Relaxed structures from a DFT study of P on Si's site next to a vacancy of C in SiC (P63mc); 4H polytype, on the C site with 4 Si at 1.89 Å and the Si site with 4 C at 1.89 to 1.90 Å

They can include metastable forms, forms that only their symmetry keeps from distorting, and reference structures, such as a clean host or a free molecule. Many lattices were held, and may come from another functional. Learned potentials proposed many of the starting structures, and made any amorphous part.

A supercell with the defect (79 C, 1 P and 79 Si atoms, charge -1), relaxed in r2SCAN:
159
Lattice="-6.1558 10.6622 0 7.6948 -2.6655 -10.0772 -12.3116 -5.3311 0" pbc="T T T"
Si -6.113 -5.363 -10.058
Si -7.685 -2.679 -10.075
Si -4.613 -2.66 -10.076
Si 3.101 -0.018 -10.072
Si -4.62 2.669 -10.072
Si -1.537 2.656 -10.075
Si -3.069 5.327 -10.073
Si 0.013 5.312 -10.074
Si 4.678 -2.687 -10.048
Si -10.602 2.582 -10.013
C -6.102 -5.32 -8.152
C -3.097 -5.272 -8.167
C -7.697 -2.655 -8.188
C 1.571 -2.672 -8.188
C 4.716 -2.692 -8.165
C -4.621 -2.638 -8.186
C -1.527 -2.647 -8.191
C -9.288 -0.003 -8.222
C -6.183 0.019 -8.192
C -3.088 0.002 -8.188
C 0.011 -0.009 -8.192
C 3.116 -0.018 -8.184
C -1.558 2.639 -8.187
C 1.54 2.632 -8.194
C -7.79 2.695 -8.208
C -4.652 2.668 -8.184
C -6.17 5.341 -8.192
C -3.081 5.322 -8.185
C -0.029 5.26 -8.191
Si -9.658 1.875 -7.794
Si -3.078 -3.51 -7.553
Si 0.01 -3.548 -7.562
Si -4.638 -0.863 -7.556
Si -1.537 -0.878 -7.559
Si 1.56 -0.896 -7.56
Si -7.74 -0.848 -7.571
Si -6.244 1.8 -7.568
Si -3.104 1.774 -7.555
Si -0.005 1.765 -7.562
Si 3.086 1.767 -7.561
Si -7.719 4.443 -7.568
Si -4.632 4.445 -7.56
Si -1.55 4.415 -7.558
Si 1.525 4.419 -7.578
Si -3.026 7.098 -7.552
P -4.572 -6.219 -7.535
Si -6.151 -3.526 -7.545
Si 4.663 -0.918 -7.543
Si 0.149 7.017 -7.475
C -7.684 -6.223 -5.655
C -9.235 -3.552 -5.667
C -6.166 -3.526 -5.656
C -3.084 -3.531 -5.663
C -10.788 -0.887 -5.678
C -7.717 -0.863 -5.673
C -4.626 -0.872 -5.658
C -1.54 -0.881 -5.665
C 1.544 -0.89 -5.668
C -9.3 1.819 -5.729
C -6.186 1.791 -5.67
C -3.091 1.777 -5.658
C -0.004 1.774 -5.666
C -4.626 4.444 -5.663
C -1.548 4.427 -5.657
C -10.779 4.499 -5.662
C -7.709 4.46 -5.672
C -6.158 7.112 -5.668
C -3.078 7.102 -5.661
C -12.347 1.757 -5.591
Si -9.264 0.048 -5.086
Si -7.749 2.67 -5.083
Si 1.536 2.676 -5.051
Si -9.226 -5.332 -5.045
Si -6.165 -5.3 -5.032
Si -1.539 -2.658 -5.043
Si -7.71 -2.639 -5.043
Si -4.622 -2.648 -5.033
Si -6.174 0.017 -5.045
Si -3.077 0.005 -5.029
Si 0.004 0 -5.041
Si -10.794 2.673 -5.044
Si -4.635 2.665 -5.042
Si -1.543 2.655 -5.03
Si -6.164 5.332 -5.045
Si -3.079 5.323 -5.038
Si -0.013 5.32 -5.021
Si -9.231 5.359 -5.034
Si -4.613 7.993 -5.046
Si -1.547 7.987 -5.018
C -9.225 -5.333 -3.164
C -10.772 -2.656 -3.167
C -7.699 -2.655 -3.153
C -9.24 0.015 -3.171
C -6.152 0.006 -3.151
C 0.017 -0.011 -3.158
C -7.705 2.669 -3.171
C -6.156 5.325 -3.157
C -7.696 7.99 -3.162
C -4.609 7.985 -3.163
C -4.616 -2.661 -3.145
C -12.312 -0.009 -3.134
C -3.06 -0.003 -3.134
C -1.53 2.647 -3.133
C -13.858 2.669 -3.133
C -10.782 2.683 -3.146
C -4.613 2.659 -3.147
C -12.312 5.339 -3.147
C -9.235 5.335 -3.148
C -3.072 5.318 -3.148
Si -10.756 -4.434 -2.541
Si -7.696 -4.436 -2.52
Si -12.306 -1.782 -2.512
Si -9.239 -1.763 -2.53
Si -6.156 -1.772 -2.519
Si -3.069 -1.782 -2.512
Si -13.85 0.887 -2.514
Si -10.774 0.897 -2.525
Si -7.697 0.895 -2.532
Si -4.602 0.881 -2.51
Si -1.501 0.866 -2.483
Si -6.158 3.545 -2.529
Si -3.066 3.539 -2.509
Si -15.393 3.556 -2.515
Si -12.317 3.56 -2.513
Si -9.235 3.554 -2.522
Si -10.772 6.223 -2.514
Si -7.69 6.215 -2.519
Si -4.612 6.207 -2.525
Si -6.15 8.867 -2.534
C -10.723 -4.414 -0.682
C -6.147 8.83 -0.673
C -12.3 -1.776 -0.617
C -9.231 -1.766 -0.623
C -6.148 -1.779 -0.624
C -1.455 0.846 -0.56
C -13.848 0.889 -0.62
C -10.768 0.893 -0.626
C -7.679 0.885 -0.63
C -4.577 0.87 -0.611
C -9.229 3.547 -0.625
C -6.141 3.534 -0.628
C -3.046 3.528 -0.607
C -15.398 3.557 -0.625
C -12.314 3.557 -0.619
C -13.84 6.223 -0.63
C -10.768 6.215 -0.62
C -7.689 6.199 -0.626
C -4.603 6.188 -0.637
C -9.219 8.871 -0.619
Si -10.767 -2.667 -0.006
Si -7.693 -2.663 -0.003
Si -9.225 0.008 -0.003
Si -6.133 -0.005 0
Si -13.863 2.673 0
Si -10.775 2.668 0
Si -7.686 2.659 -0.004
Si -15.39 5.346 0
Si -6.146 5.311 -0.004
Si -4.624 7.969 -0.012
